Relaxed structures from a DFT study of Rh(PF3)3 adsorbed on Rh(111)

They can include metastable forms and reference structures, such as a clean host or a free molecule. Learned potentials proposed many of the starting structures, and made any amorphous part.

A slab (F9P3Rh101), relaxed in rev-vdW-DF2 with the first 50 atoms held:
113
Lattice="13.4753 0 0 -6.7377 11.67 0 0 0 25" pbc="T T F"
Rh 0 1.556 6
Rh 2.695 1.556 6
Rh 5.39 1.556 6
Rh 8.085 1.556 6
Rh 10.78 1.556 6
Rh -1.347 3.89 6
Rh 1.348 3.89 6
Rh 4.043 3.89 6
Rh 6.738 3.89 6
Rh 9.433 3.89 6
Rh -2.695 6.224 6
Rh 0 6.224 6
Rh 2.695 6.224 6
Rh 5.39 6.224 6
Rh 8.085 6.224 6
Rh -4.043 8.558 6
Rh -1.347 8.558 6
Rh 1.348 8.558 6
Rh 4.043 8.558 6
Rh 6.738 8.558 6
Rh -5.39 10.892 6
Rh -2.695 10.892 6
Rh 0 10.892 6
Rh 2.695 10.892 6
Rh 5.39 10.892 6
Rh 1.348 0.778 8.2
Rh 4.043 0.778 8.2
Rh 6.738 0.778 8.2
Rh 9.433 0.778 8.2
Rh 12.128 0.778 8.2
Rh 0 3.112 8.2
Rh 2.695 3.112 8.2
Rh 5.39 3.112 8.2
Rh 8.085 3.112 8.2
Rh 10.78 3.112 8.2
Rh -1.347 5.446 8.2
Rh 1.348 5.446 8.2
Rh 4.043 5.446 8.2
Rh 6.738 5.446 8.2
Rh 9.433 5.446 8.2
Rh -2.695 7.78 8.2
Rh 0 7.78 8.2
Rh 2.695 7.78 8.2
Rh 5.39 7.78 8.2
Rh 8.085 7.78 8.2
Rh -4.043 10.114 8.2
Rh -1.347 10.114 8.2
Rh 1.348 10.114 8.2
Rh 4.043 10.114 8.2
Rh 6.738 10.114 8.2
Rh -5.385 9.346 10.345
Rh 2.689 9.345 10.344
Rh 5.39 -0.001 10.359
Rh 1.343 2.328 10.36
Rh 4.042 2.336 10.359
Rh 6.738 2.336 10.36
Rh 9.436 2.328 10.362
Rh 12.127 2.329 10.357
Rh 0 4.666 10.357
Rh 2.695 4.671 10.36
Rh 5.389 4.677 10.369
Rh 8.084 4.67 10.361
Rh 10.78 4.666 10.358
Rh -1.348 7.002 10.36
Rh 1.352 7.003 10.361
Rh 4.047 7.012 10.367
Rh 6.734 7.011 10.366
Rh 9.429 7.003 10.361
Rh -2.698 9.335 10.361
Rh 0.003 9.336 10.362
Rh 5.389 9.347 10.404
Rh -4.049 11.667 10.364
Rh 1.354 11.668 10.366
Rh 4.053 11.661 10.377
Rh 6.727 11.662 10.378
Rh 5.392 1.55 12.53
Rh 0.017 1.574 12.527
Rh 2.703 1.556 12.531
Rh 8.082 1.556 12.53
Rh 10.77 1.573 12.525
Rh -1.344 3.894 12.527
Rh 1.35 3.886 12.527
Rh 4.044 3.882 12.528
Rh 6.738 3.883 12.528
Rh 9.434 3.886 12.527
Rh -2.69 6.223 12.527
Rh -0.001 6.222 12.527
Rh 2.686 6.211 12.535
Rh 8.097 6.214 12.533
Rh -4.043 8.555 12.527
Rh -1.346 8.554 12.529
Rh 1.353 8.553 12.527
Rh -5.376 10.883 12.53
Rh -2.689 10.891 12.53
Rh -0.002 10.891 12.53
Rh 2.684 10.878 12.529
Rh 5.392 6.199 12.557
Rh 4.022 8.543 12.56
Rh 6.758 8.542 12.553
Rh 5.394 10.902 12.774
Rh 5.392 7.833 14.643
P 5.39 11.246 14.888
F 12.133 1.056 15.449
F 3.08 5.826 15.749
F 7.686 5.808 15.755
F 4.194 10.719 15.778
F 6.581 10.71 15.779
P 3.721 7.262 15.921
P 7.062 7.253 15.918
F 2.383 8.104 15.901
F 8.409 8.079 15.887
F 3.908 7.214 17.487
F 6.88 7.218 17.486

A slab (F9P3Rh101), relaxed in rev-vdW-DF2 with the first 50 atoms held:
113
Lattice="13.4753 0 0 -6.7377 11.67 0 0 0 25" pbc="T T F"
Rh 0 1.556 6
Rh 2.695 1.556 6
Rh 5.39 1.556 6
Rh 8.085 1.556 6
Rh 10.78 1.556 6
Rh -1.347 3.89 6
Rh 1.348 3.89 6
Rh 4.043 3.89 6
Rh 6.738 3.89 6
Rh 9.433 3.89 6
Rh -2.695 6.224 6
Rh 0 6.224 6
Rh 2.695 6.224 6
Rh 5.39 6.224 6
Rh 8.085 6.224 6
Rh -4.043 8.558 6
Rh -1.347 8.558 6
Rh 1.348 8.558 6
Rh 4.043 8.558 6
Rh 6.738 8.558 6
Rh -5.39 10.892 6
Rh -2.695 10.892 6
Rh 0 10.892 6
Rh 2.695 10.892 6
Rh 5.39 10.892 6
Rh 1.348 0.778 8.2
Rh 4.043 0.778 8.2
Rh 6.738 0.778 8.2
Rh 9.433 0.778 8.2
Rh 12.128 0.778 8.2
Rh 0 3.112 8.2
Rh 2.695 3.112 8.2
Rh 5.39 3.112 8.2
Rh 8.085 3.112 8.2
Rh 10.78 3.112 8.2
Rh -1.347 5.446 8.2
Rh 1.348 5.446 8.2
Rh 4.043 5.446 8.2
Rh 6.738 5.446 8.2
Rh 9.433 5.446 8.2
Rh -2.695 7.78 8.2
Rh 0 7.78 8.2
Rh 2.695 7.78 8.2
Rh 5.39 7.78 8.2
Rh 8.085 7.78 8.2
Rh -4.043 10.114 8.2
Rh -1.347 10.114 8.2
Rh 1.348 10.114 8.2
Rh 4.043 10.114 8.2
Rh 6.738 10.114 8.2
Rh 2.692 0 10.361
Rh 5.39 0.001 10.359
Rh 8.09 0 10.364
Rh 10.786 0.004 10.38
Rh 13.469 0.003 10.378
Rh 1.352 2.337 10.355
Rh 4.04 2.334 10.361
Rh 6.741 2.334 10.362
Rh 9.428 2.337 10.355
Rh 12.128 2.327 10.38
Rh -2.694 4.665 10.361
Rh -0.004 4.664 10.363
Rh 2.692 4.665 10.362
Rh 5.39 4.668 10.359
Rh 8.086 4.666 10.362
Rh -4.044 7.002 10.359
Rh -1.348 7.002 10.36
Rh 1.348 7.002 10.359
Rh 4.044 7.005 10.361
Rh 6.736 7.006 10.362
Rh -5.393 9.341 10.363
Rh -2.695 9.336 10.36
Rh 0 9.336 10.36
Rh 2.696 9.34 10.36
Rh 5.388 9.33 10.355
Rh 2.696 1.558 12.526
Rh 5.393 1.554 12.53
Rh 8.089 1.557 12.527
Rh -1.344 3.908 12.54
Rh 1.353 3.888 12.528
Rh 4.048 3.89 12.531
Rh 6.738 3.89 12.531
Rh 9.434 3.886 12.526
Rh -2.695 6.226 12.529
Rh 0.006 6.227 12.529
Rh 2.698 6.222 12.53
Rh 5.393 6.219 12.531
Rh 8.088 6.223 12.53
Rh -4.038 8.552 12.529
Rh -1.345 8.556 12.529
Rh 1.349 8.552 12.528
Rh 4.047 8.556 12.527
Rh 6.737 8.556 12.527
Rh -5.373 10.883 12.537
Rh -2.688 10.891 12.528
Rh -0.003 10.891 12.53
Rh 2.682 10.879 12.54
Rh 0.011 1.556 12.57
Rh 10.777 1.561 12.571
Rh 5.39 10.882 12.569
Rh 12.127 0.777 14.713
F -1.516 4.022 15.537
F 2.662 10.68 15.541
F -5.188 10.975 15.541
P 10.243 0.326 15.79
F 9.058 1.368 15.791
P -0.798 2.634 15.788
F 0.697 3.138 15.787
F 6.419 9.493 15.784
P 6.724 11.042 15.787
F 10.375 0.174 17.357
F -0.995 2.599 17.355
F 6.788 11.228 17.355

A slab (F9P3Rh101), relaxed in rev-vdW-DF2 with the first 50 atoms held:
113
Lattice="13.4753 0 0 -6.7377 11.67 0 0 0 25" pbc="T T F"
Rh 0 1.556 6
Rh 2.695 1.556 6
Rh 5.39 1.556 6
Rh 8.085 1.556 6
Rh 10.78 1.556 6
Rh -1.347 3.89 6
Rh 1.348 3.89 6
Rh 4.043 3.89 6
Rh 6.738 3.89 6
Rh 9.433 3.89 6
Rh -2.695 6.224 6
Rh 0 6.224 6
Rh 2.695 6.224 6
Rh 5.39 6.224 6
Rh 8.085 6.224 6
Rh -4.043 8.558 6
Rh -1.347 8.558 6
Rh 1.348 8.558 6
Rh 4.043 8.558 6
Rh 6.738 8.558 6
Rh -5.39 10.892 6
Rh -2.695 10.892 6
Rh 0 10.892 6
Rh 2.695 10.892 6
Rh 5.39 10.892 6
Rh 1.348 0.778 8.2
Rh 4.043 0.778 8.2
Rh 6.738 0.778 8.2
Rh 9.433 0.778 8.2
Rh 12.128 0.778 8.2
Rh 0 3.112 8.2
Rh 2.695 3.112 8.2
Rh 5.39 3.112 8.2
Rh 8.085 3.112 8.2
Rh 10.78 3.112 8.2
Rh -1.347 5.446 8.2
Rh 1.348 5.446 8.2
Rh 4.043 5.446 8.2
Rh 6.738 5.446 8.2
Rh 9.433 5.446 8.2
Rh -2.695 7.78 8.2
Rh 0 7.78 8.2
Rh 2.695 7.78 8.2
Rh 5.39 7.78 8.2
Rh 8.085 7.78 8.2
Rh -4.043 10.114 8.2
Rh -1.347 10.114 8.2
Rh 1.348 10.114 8.2
Rh 4.043 10.114 8.2
Rh 6.738 10.114 8.2
Rh -2.691 4.682 10.345
Rh 5.386 4.681 10.345
Rh 5.39 0.004 10.361
Rh 8.085 0.009 10.367
Rh 10.78 0.004 10.362
Rh -1.35 2.336 10.36
Rh 1.347 2.334 10.36
Rh 4.044 2.336 10.36
Rh 6.743 2.342 10.376
Rh 9.427 2.342 10.377
Rh 0 4.669 10.358
Rh 2.694 4.67 10.359
Rh 8.085 4.667 10.368
Rh -1.354 7.001 10.361
Rh 1.348 7.005 10.357
Rh 4.048 7.002 10.362
Rh 6.754 6.991 10.383
Rh 9.415 6.99 10.385
Rh -2.7 9.33 10.364
Rh 0 9.34 10.36
Rh 2.695 9.341 10.36
Rh 5.394 9.33 10.365
Rh 8.085 9.33 10.364
Rh -6.738 11.668 10.359
Rh -4.043 11.668 10.359
Rh 5.381 1.54 12.536
Rh 10.791 1.543 12.536
Rh 0.007 1.552 12.528
Rh 2.692 1.551 12.528
Rh -1.333 3.889 12.525
Rh 1.349 3.887 12.529
Rh 4.033 3.889 12.526
Rh 6.671 3.871 12.519
Rh 9.5 3.876 12.516
Rh -2.671 6.227 12.521
Rh 0.009 6.225 12.529
Rh 2.691 6.225 12.529
Rh 5.372 6.225 12.521
Rh -4.04 8.559 12.533
Rh -1.338 8.563 12.529
Rh 1.35 8.559 12.529
Rh 4.038 8.562 12.528
Rh 6.741 8.56 12.531
Rh -5.387 10.893 12.529
Rh -2.695 10.888 12.53
Rh 0.002 10.895 12.532
Rh 2.696 10.894 12.532
Rh 5.394 10.888 12.53
Rh 8.087 1.572 12.572
Rh 8.086 6.2 12.746
Rh 8.087 4.107 14.658
P 8.091 6.339 15.186
F -4.132 7.33 15.297
F 6.851 7.348 15.296
F 5.782 2.036 15.727
F 10.388 2.025 15.718
P 6.379 3.487 15.91
P 9.797 3.478 15.903
F -2.322 4.285 15.87
F 5.026 4.299 15.879
F 8.087 6.127 16.793
F 6.564 3.439 17.473
F 9.615 3.429 17.466

A slab (F9P3Rh101), relaxed in rev-vdW-DF2 with the first 50 atoms held:
113
Lattice="13.4753 0 0 -6.7377 11.67 0 0 0 25" pbc="T T F"
Rh 0 1.556 6
Rh 2.695 1.556 6
Rh 5.39 1.556 6
Rh 8.085 1.556 6
Rh 10.78 1.556 6
Rh -1.347 3.89 6
Rh 1.348 3.89 6
Rh 4.043 3.89 6
Rh 6.738 3.89 6
Rh 9.433 3.89 6
Rh -2.695 6.224 6
Rh 0 6.224 6
Rh 2.695 6.224 6
Rh 5.39 6.224 6
Rh 8.085 6.224 6
Rh -4.043 8.558 6
Rh -1.347 8.558 6
Rh 1.348 8.558 6
Rh 4.043 8.558 6
Rh 6.738 8.558 6
Rh -5.39 10.892 6
Rh -2.695 10.892 6
Rh 0 10.892 6
Rh 2.695 10.892 6
Rh 5.39 10.892 6
Rh 1.348 0.778 8.2
Rh 4.043 0.778 8.2
Rh 6.738 0.778 8.2
Rh 9.433 0.778 8.2
Rh 12.128 0.778 8.2
Rh 0 3.112 8.2
Rh 2.695 3.112 8.2
Rh 5.39 3.112 8.2
Rh 8.085 3.112 8.2
Rh 10.78 3.112 8.2
Rh -1.347 5.446 8.2
Rh 1.348 5.446 8.2
Rh 4.043 5.446 8.2
Rh 6.738 5.446 8.2
Rh 9.433 5.446 8.2
Rh -2.695 7.78 8.2
Rh 0 7.78 8.2
Rh 2.695 7.78 8.2
Rh 5.39 7.78 8.2
Rh 8.085 7.78 8.2
Rh -4.043 10.114 8.2
Rh -1.347 10.114 8.2
Rh 1.348 10.114 8.2
Rh 4.043 10.114 8.2
Rh 6.738 10.114 8.2
Rh 2.685 -0.001 10.37
Rh 5.39 -0.001 10.359
Rh 8.091 0.002 10.361
Rh 10.783 0.018 10.39
Rh 13.465 0.006 10.361
Rh 1.347 2.33 10.359
Rh 4.038 2.331 10.36
Rh 6.743 2.334 10.36
Rh 9.44 2.33 10.373
Rh 12.114 2.323 10.389
Rh -0.005 4.66 10.363
Rh 2.693 4.666 10.361
Rh 5.391 4.668 10.357
Rh 8.088 4.664 10.36
Rh 10.782 4.662 10.361
Rh -4.042 7.002 10.359
Rh -1.347 7 10.357
Rh 1.349 7.001 10.358
Rh 4.043 7.005 10.361
Rh 6.738 7.008 10.36
Rh -5.394 9.345 10.37
Rh -2.696 9.336 10.36
Rh 0.002 9.337 10.357
Rh 2.7 9.345 10.363
Rh 5.393 9.338 10.359
Rh 8.06 1.547 12.526
Rh 0.022 1.599 12.549
Rh 2.71 1.558 12.531
Rh 5.396 1.557 12.527
Rh -1.337 3.906 12.536
Rh 1.358 3.893 12.534
Rh 4.049 3.893 12.53
Rh 6.736 3.891 12.526
Rh 9.428 3.916 12.526
Rh -2.688 6.23 12.532
Rh 0.005 6.229 12.528
Rh 2.697 6.223 12.529
Rh 5.391 6.217 12.53
Rh 8.087 6.218 12.527
Rh 4.045 8.548 12.534
Rh 6.743 8.543 12.531
Rh -4.036 8.551 12.527
Rh -1.342 8.555 12.527
Rh 1.346 8.551 12.528
Rh -5.357 10.873 12.548
Rh -2.686 10.89 12.527
Rh -0.001 10.884 12.532
Rh 2.686 10.876 12.537
Rh 5.364 10.851 12.55
Rh 10.772 1.561 12.752
Rh 13.442 0.02 14.612
P 10.486 1.745 14.868
F 9.208 2.482 15.439
F 11.551 2.517 15.747
F 7.264 8.677 15.713
F 10.366 0.448 15.767
F 2.856 0.949 15.787
P 1.294 1.168 15.907
F 1.287 2.748 15.857
F 4.951 9.238 15.888
P 6.356 9.96 15.894
F 1.183 1.013 17.473
F 6.507 10.098 17.459

A slab (F9P3Rh101), relaxed in rev-vdW-DF2 with the first 50 atoms held:
113
Lattice="13.4753 0 0 -6.7377 11.67 0 0 0 25" pbc="T T F"
Rh 0 1.556 6
Rh 2.695 1.556 6
Rh 5.39 1.556 6
Rh 8.085 1.556 6
Rh 10.78 1.556 6
Rh -1.347 3.89 6
Rh 1.348 3.89 6
Rh 4.043 3.89 6
Rh 6.738 3.89 6
Rh 9.433 3.89 6
Rh -2.695 6.224 6
Rh 0 6.224 6
Rh 2.695 6.224 6
Rh 5.39 6.224 6
Rh 8.085 6.224 6
Rh -4.043 8.558 6
Rh -1.347 8.558 6
Rh 1.348 8.558 6
Rh 4.043 8.558 6
Rh 6.738 8.558 6
Rh -5.39 10.892 6
Rh -2.695 10.892 6
Rh 0 10.892 6
Rh 2.695 10.892 6
Rh 5.39 10.892 6
Rh 1.348 0.778 8.2
Rh 4.043 0.778 8.2
Rh 6.738 0.778 8.2
Rh 9.433 0.778 8.2
Rh 12.128 0.778 8.2
Rh 0 3.112 8.2
Rh 2.695 3.112 8.2
Rh 5.39 3.112 8.2
Rh 8.085 3.112 8.2
Rh 10.78 3.112 8.2
Rh -1.347 5.446 8.2
Rh 1.348 5.446 8.2
Rh 4.043 5.446 8.2
Rh 6.738 5.446 8.2
Rh 9.433 5.446 8.2
Rh -2.695 7.78 8.2
Rh 0 7.78 8.2
Rh 2.695 7.78 8.2
Rh 5.39 7.78 8.2
Rh 8.085 7.78 8.2
Rh -4.043 10.114 8.2
Rh -1.347 10.114 8.2
Rh 1.348 10.114 8.2
Rh 4.043 10.114 8.2
Rh 6.738 10.114 8.2
Rh 5.395 4.666 10.345
Rh 0.003 0.01 10.359
Rh 2.7 0.006 10.358
Rh 5.388 0.024 10.389
Rh 8.079 0.003 10.36
Rh 10.778 0.003 10.356
Rh -1.344 2.336 10.359
Rh 1.355 2.348 10.382
Rh 4.053 2.33 10.38
Rh 6.724 2.333 10.377
Rh 9.423 2.335 10.36
Rh -2.691 4.669 10.361
Rh 0.018 4.657 10.386
Rh 2.699 4.66 10.381
Rh 8.079 4.666 10.361
Rh -4.042 7.003 10.354
Rh -1.339 6.999 10.369
Rh 1.347 6.998 10.362
Rh 4.04 6.997 10.357
Rh 6.735 7.001 10.357
Rh -5.39 9.339 10.354
Rh -2.695 9.348 10.359
Rh -0.005 9.347 10.361
Rh 2.693 9.337 10.354
Rh 5.39 9.339 10.357
Rh 2.652 1.495 12.496
Rh -0.029 1.551 12.533
Rh 8.1 1.559 12.519
Rh 10.773 1.555 12.526
Rh -1.369 3.883 12.53
Rh 4.055 3.938 12.542
Rh 6.74 3.922 12.53
Rh 9.434 3.899 12.527
Rh -2.704 6.23 12.525
Rh -0.01 6.245 12.532
Rh 5.391 6.23 12.529
Rh 8.089 6.231 12.527
Rh 2.707 6.259 12.53
Rh -4.046 8.552 12.526
Rh -1.354 8.565 12.528
Rh 1.347 8.574 12.525
Rh 4.046 8.566 12.525
Rh 6.735 8.558 12.525
Rh -5.402 10.872 12.52
Rh -2.71 10.881 12.533
Rh -0.001 10.884 12.53
Rh 2.699 10.89 12.523
Rh 5.384 10.889 12.526
Rh 5.392 1.583 12.83
Rh 1.341 3.916 12.752
Rh 3.03 2.658 14.63
P 5.879 1.668 14.928
P 1.318 4.298 14.961
F 0.452 5.695 15.04
F 7.428 1.488 15.273
F 0.653 0.775 15.774
F 5.693 2.962 15.833
F -4.012 11.305 15.809
P 2.19 1.118 15.908
F 0.314 3.562 15.944
F 5.376 0.578 15.955
F 2.38 4.908 16.01
F 2.244 1.271 17.479
